Relaxed crystal structures

Ta2W (I4/mmm), relaxed in r2SCAN+rVV10:
{"group": "I4/mmm", "cell": {"a": 3.234, "c": 9.799}, "sites": [["Ta", "4e", 0, 0, 0.3394], ["W", "2a", 0, 0, 0]]}

Ta2Cr3Si (P63/mmc), relaxed in r2SCAN+rVV10:
{"group": "P6_3/mmc", "cell": {"a": 4.819, "c": 8.044}, "sites": [["Ta", "4f", "1/3", "2/3", 0.0649], ["Cr", "6h", 0.828, 0.656, 0.25], ["Si", "2a", 0, 0, 0]]}

TaNbMo (Fmm2), relaxed in r2SCAN+rVV10:
{"group": "Fmm2", "cell": {"a": 3.217, "b": 4.713, "c": 13.462}, "sites": [["Ta", "4a", 0, 0, 0], ["Nb", "4a", 0, 0, 0.3242], ["Mo", "4a", 0, 0, 0.6618]]}

TaNbW (Fmm2), relaxed in r2SCAN+rVV10:
{"group": "Fmm2", "cell": {"a": 3.228, "b": 4.638, "c": 13.674}, "sites": [["Ta", "4a", 0, 0, 0], ["Nb", "4a", 0, 0, 0.3262], ["W", "4a", 0, 0, 0.6624]]}

Ta2V3Mn (R-3m), relaxed in r2SCAN+rVV10:
{"group": "R-3m", "cell": {"a": 5.003, "c": 11.883}, "sites": [["Ta", "6c", 0, 0, 0.3746], ["V", "9d", 0.5, 0, 0.5], ["Mn", "3a", 0, 0, 0]]}

TaVW (Imma), relaxed in r2SCAN+rVV10:
{"group": "Imma", "cell": {"a": 5.092, "b": 5.188, "c": 7.248}, "sites": [["Ta", "4e", 0, 0.25, 0.6249], ["V", "4c", 0.25, 0.25, 0.25], ["W", "4a", 0, 0, 0]]}
